Relaxed structures: P4/nmm ThOTe(001) on R-3m CdCN2(01-12)

6 cells of ThOTe(001) on 5 of CdCN2(01-12), with [120] along [4-3-11]; the film is strained by −4.4% and −4.9% in the plane and +9.7% along its normal. The learned potential PET-MAD placed the film on the substrate, for up to three pairs of terminations. DFT then relaxed up to 6 Å on each side of the interface, with the rest of the substrate held and the rest of the film rigid, and the same atoms of each slab alone.

The interface (35 C, 35 Cd, 70 N, 36 O, 36 Te and 36 Th atoms), relaxed in r2SCAN+rVV10:
248
Lattice="-7.0657 5.2726 0 -3.5329 -10.5452 0 0 0 57.6" pbc="T T F"
N -5.296 -8.666 7.237
N -8.829 -3.394 7.237
N -5.296 -3.394 7.237
N -1.763 -3.394 7.237
N -5.296 1.879 7.237
C -8.829 -4.569 7.55
C -5.296 -4.569 7.55
C -1.764 -4.569 7.55
C -5.296 0.704 7.55
C -1.764 0.704 7.55
Cd -7.062 -7.275 7.636
Cd -3.53 -7.275 7.636
Cd -7.062 -2.002 7.636
Cd -3.53 -2.002 7.636
Cd -7.062 3.27 7.636
N -8.83 -5.762 7.887
N -5.297 -5.762 7.887
N -8.83 -0.49 7.887
N -5.297 -0.49 7.887
N -1.764 -0.49 7.887
N -7.067 -7.413 9.989
N -3.534 -7.413 9.989
N -7.067 -2.14 9.989
N -3.534 -2.14 9.989
N -7.067 3.132 9.989
Cd -8.833 -5.924 10.325
Cd -5.3 -5.924 10.325
Cd -8.833 -0.651 10.325
Cd -5.3 -0.651 10.325
Cd -1.768 -0.651 10.325
C -3.533 -8.567 10.396
C -7.066 -3.294 10.396
C -3.533 -3.294 10.396
C -7.066 1.979 10.396
C -3.533 1.978 10.396
N -3.532 -9.723 10.804
N -7.065 -4.451 10.804
N -3.532 -4.451 10.804
N -7.065 0.822 10.804
N -3.532 0.822 10.804
N -8.832 -6.237 12.686
N -5.299 -6.237 12.686
N -8.832 -0.964 12.686
N -5.299 -0.964 12.686
N -1.766 -0.964 12.686
Cd -3.533 -10.007 13.162
C -5.299 -7.371 13.162
Cd -7.066 -4.734 13.162
Cd -3.533 -4.734 13.162
C -8.832 -2.098 13.162
C -5.299 -2.098 13.162
C -1.766 -2.098 13.162
Cd -7.066 0.538 13.162
Cd -3.533 0.538 13.162
C -5.299 3.175 13.162
N -5.299 -8.505 13.638
N -8.832 -3.232 13.638
N -5.299 -3.232 13.638
N -1.766 -3.232 13.638
N -5.299 2.04 13.638
N -3.533 -10.325 15.508
N -7.066 -5.053 15.508
N -3.533 -5.053 15.508
N -7.066 0.22 15.508
N -3.533 0.22 15.508
Cd -5.299 -8.823 15.983
C -7.066 -6.187 15.983
C -3.533 -6.187 15.983
Cd -8.832 -3.551 15.983
Cd -5.299 -3.551 15.983
Cd -1.766 -3.551 15.983
C -7.066 -0.915 15.983
C -3.533 -0.914 15.983
Cd -5.299 1.722 15.983
C -7.066 4.358 15.983
N -7.066 -7.321 16.459
N -3.533 -7.321 16.459
N -7.066 -2.049 16.459
N -3.533 -2.049 16.459
N -7.066 3.224 16.459
N -5.299 -9.142 18.329
N -8.832 -3.869 18.329
N -5.299 -3.869 18.329
N -1.766 -3.869 18.329
N -5.299 1.403 18.329
Cd -7.066 -7.64 18.805
Cd -3.533 -7.64 18.805
C -8.832 -5.003 18.805
C -5.299 -5.003 18.805
C -1.766 -5.003 18.805
Cd -7.066 -2.367 18.805
Cd -3.533 -2.367 18.805
C -5.299 0.269 18.805
C -1.766 0.269 18.805
Cd -7.066 2.905 18.805
N -8.832 -6.138 19.28
N -5.299 -6.138 19.28
N -8.832 -0.865 19.28
N -5.299 -0.865 19.28
N -1.766 -0.865 19.28
N -3.539 -7.937 21.163
N -7.062 -2.661 21.156
N -3.548 -2.665 21.151
N -7.045 2.616 21.151
N -3.529 2.616 21.169
C -3.541 -9.094 21.578
Cd -8.824 -6.432 21.618
Cd -5.29 -6.443 21.637
C -7.058 -3.812 21.582
C -3.538 -3.811 21.591
Cd -8.833 -1.173 21.615
Cd -5.311 -1.171 21.619
Cd -1.762 -1.2 21.613
C -7.055 1.467 21.584
C -3.529 1.453 21.562
N -3.542 -10.246 21.993
N -7.055 -4.96 22.011
N -3.525 -4.952 22.036
N -7.069 0.323 22.022
N -3.528 0.293 21.955
N -1.794 -1.466 24.004
N -8.804 -1.343 23.986
N -5.284 -6.667 24.066
N -5.307 -1.375 24.059
N -5.29 3.945 24.052
Cd -3.546 -10.461 24.346
C -5.285 -7.876 24.329
C -8.854 -2.535 24.333
Cd -3.523 0.088 24.278
C -5.265 2.733 24.32
Cd -3.507 -5.158 24.379
Cd -7.08 -5.135 24.361
C -5.309 -2.579 24.35
Cd -7.061 0.144 24.366
C -1.772 -2.614 24.465
N -5.295 -9.064 24.595
N -5.305 -3.761 24.636
N -5.248 1.546 24.561
N -8.897 -3.7 24.665
N -1.746 -3.742 24.938
Te -2.45 -6.325 27.592
Te -7.698 -4.571 27.63
Te -4.186 -2.778 27.644
Te -0.646 -1.026 27.574
Te -5.972 0.69 27.639
Te -5.985 -8.064 27.654
Th -3.316 -8.95 29.282
Th -5.074 -5.436 29.299
Th -1.548 -3.678 29.267
Th -6.844 -1.924 29.295
Th -3.311 -0.165 29.296
Th -5.077 3.35 29.295
O -4.189 -7.195 30.643
O -9.497 -5.436 30.632
O -3.304 -4.557 30.637
O -5.961 -3.679 30.648
O -8.614 -2.803 30.631
O -2.417 -1.919 30.636
O -7.737 -0.165 30.635
O -1.539 0.712 30.637
O -4.2 1.591 30.648
O -6.851 2.474 30.629
O -6.847 -6.314 30.658
O -5.08 -1.043 30.653
Th -5.961 -8.073 31.993
Th -2.427 -6.315 31.994
Th -7.729 -4.559 31.995
Th -4.191 -2.8 31.991
Th -0.661 -1.044 31.995
Th -5.966 0.714 31.99
Te -3.311 -8.952 33.632
Te -5.078 -5.437 33.632
Te -1.545 -3.68 33.632
Te -6.844 -1.922 33.632
Te -3.311 -0.165 33.632
Te -5.078 3.35 33.632
Te -5.964 -8.072 36.094
Te -2.432 -6.315 36.094
Te -7.731 -4.557 36.094
Te -4.198 -2.8 36.094
Te -0.665 -1.042 36.094
Te -5.964 0.715 36.094
Th -3.315 -8.953 37.717
Th -5.082 -5.438 37.717
Th -1.549 -3.681 37.717
Th -6.848 -1.923 37.717
Th -3.315 -0.166 37.717
Th -5.082 3.349 37.717
O -4.196 -7.194 39.069
O -6.846 -6.317 39.07
O -9.495 -5.436 39.069
O -3.313 -4.56 39.07
O -5.962 -3.679 39.069
O -8.612 -2.802 39.07
O -2.429 -1.921 39.069
O -5.079 -1.045 39.07
O -7.728 -0.164 39.069
O -1.546 0.713 39.07
O -4.196 1.594 39.069
O -6.846 2.47 39.07
Th -5.961 -8.073 40.423
Th -2.428 -6.316 40.423
Th -7.728 -4.558 40.423
Th -4.195 -2.801 40.423
Th -0.662 -1.043 40.423
Th -5.961 0.714 40.423
Te -3.311 -8.952 42.045
Te -5.078 -5.437 42.045
Te -1.545 -3.68 42.045
Te -6.844 -1.922 42.045
Te -3.311 -0.165 42.045
Te -5.078 3.35 42.045
Te -5.964 -8.072 44.507
Te -2.432 -6.315 44.507
Te -7.731 -4.557 44.507
Te -4.198 -2.8 44.507
Te -0.665 -1.042 44.507
Te -5.964 0.715 44.507
Th -3.317 -8.954 46.136
Th -5.083 -5.439 46.136
Th -1.55 -3.681 46.136
Th -6.849 -1.923 46.136
Th -3.317 -0.166 46.136
Th -5.083 3.349 46.136
O -4.195 -7.196 47.477
O -6.843 -6.318 47.479
O -9.494 -5.438 47.477
O -3.31 -4.561 47.479
O -5.961 -3.681 47.477
O -8.61 -2.803 47.479
O -2.429 -1.923 47.477
O -5.077 -1.046 47.479
O -7.728 -0.166 47.477
O -1.544 0.712 47.479
O -4.195 1.592 47.477
O -6.843 2.469 47.479
Th -5.962 -8.075 48.823
Th -2.429 -6.318 48.823
Th -7.729 -4.56 48.823
Th -4.196 -2.803 48.823
Th -0.663 -1.045 48.823
Th -5.962 0.712 48.823
Te -3.312 -8.956 50.456
Te -5.078 -5.44 50.456
Te -1.545 -3.683 50.456
Te -6.845 -1.925 50.456
Te -3.312 -0.168 50.456
Te -5.078 3.347 50.456

The strained slab of P4/nmm ThOTe(001) alone (36 O, 36 Te and 36 Th atoms), relaxed in r2SCAN+rVV10:
108
Lattice="-7.0657 5.2726 0 -3.5329 -10.5452 0 0 0 35.84" pbc="T T F"
Te -5.958 -8.072 6.463
Te -2.425 -6.315 6.463
Te -7.724 -4.557 6.463
Te -4.191 -2.8 6.463
Te -0.658 -1.042 6.463
Te -5.958 0.715 6.463
Th -3.308 -8.951 8.138
Th -5.075 -5.436 8.138
Th -1.542 -3.679 8.138
Th -6.841 -1.921 8.138
Th -3.308 -0.164 8.138
Th -5.075 3.352 8.138
O -4.191 -7.194 9.49
O -6.841 -6.315 9.49
O -9.49 -5.436 9.49
O -3.308 -4.557 9.49
O -5.958 -3.679 9.49
O -8.607 -2.8 9.49
O -2.425 -1.921 9.49
O -5.074 -1.042 9.49
O -7.724 -0.164 9.49
O -1.541 0.715 9.49
O -4.191 1.594 9.49
O -6.841 2.473 9.49
Th -5.958 -8.072 10.843
Th -2.425 -6.315 10.843
Th -7.724 -4.557 10.843
Th -4.192 -2.8 10.843
Th -0.659 -1.042 10.843
Th -5.958 0.715 10.843
Te -3.308 -8.951 12.484
Te -5.075 -5.436 12.484
Te -1.542 -3.679 12.484
Te -6.841 -1.921 12.484
Te -3.308 -0.163 12.484
Te -5.075 3.352 12.484
Te -5.961 -8.071 14.946
Te -2.428 -6.314 14.946
Te -7.728 -4.556 14.946
Te -4.195 -2.799 14.946
Te -0.662 -1.041 14.946
Te -5.961 0.717 14.946
Th -3.312 -8.952 16.569
Th -5.078 -5.437 16.569
Th -1.546 -3.679 16.569
Th -6.845 -1.922 16.569
Th -3.312 -0.164 16.569
Th -5.078 3.351 16.569
O -4.192 -7.193 17.922
O -6.842 -6.316 17.922
O -9.492 -5.435 17.922
O -3.309 -4.558 17.922
O -5.959 -3.678 17.922
O -8.609 -2.801 17.922
O -2.426 -1.92 17.922
O -5.076 -1.043 17.922
O -7.725 -0.163 17.922
O -1.543 0.714 17.922
O -4.192 1.595 17.922
O -6.842 2.472 17.922
Th -5.958 -8.072 19.276
Th -2.425 -6.315 19.276
Th -7.724 -4.557 19.276
Th -4.192 -2.799 19.276
Th -0.659 -1.042 19.276
Th -5.958 0.716 19.276
Te -3.308 -8.951 20.897
Te -5.075 -5.436 20.897
Te -1.542 -3.679 20.897
Te -6.841 -1.921 20.897
Te -3.308 -0.163 20.897
Te -5.075 3.352 20.897
Te -5.961 -8.071 23.359
Te -2.428 -6.314 23.359
Te -7.728 -4.556 23.359
Te -4.195 -2.799 23.359
Te -0.662 -1.041 23.359
Te -5.961 0.717 23.359
Th -3.313 -8.952 24.989
Th -5.08 -5.437 24.989
Th -1.547 -3.68 24.989
Th -6.846 -1.922 24.989
Th -3.313 -0.165 24.989
Th -5.08 3.35 24.989
O -4.192 -7.195 26.329
O -6.84 -6.317 26.331
O -9.491 -5.437 26.329
O -3.307 -4.56 26.331
O -5.958 -3.68 26.329
O -8.606 -2.802 26.331
O -2.425 -1.922 26.329
O -5.074 -1.044 26.331
O -7.725 -0.164 26.329
O -1.541 0.713 26.331
O -4.192 1.593 26.329
O -6.84 2.471 26.331
Th -5.959 -8.074 27.675
Th -2.426 -6.316 27.675
Th -7.725 -4.559 27.675
Th -4.193 -2.801 27.675
Th -0.66 -1.044 27.675
Th -5.959 0.714 27.675
Te -3.308 -8.954 29.309
Te -5.075 -5.439 29.309
Te -1.542 -3.682 29.309
Te -6.841 -1.924 29.309
Te -3.308 -0.167 29.309
Te -5.075 3.348 29.309
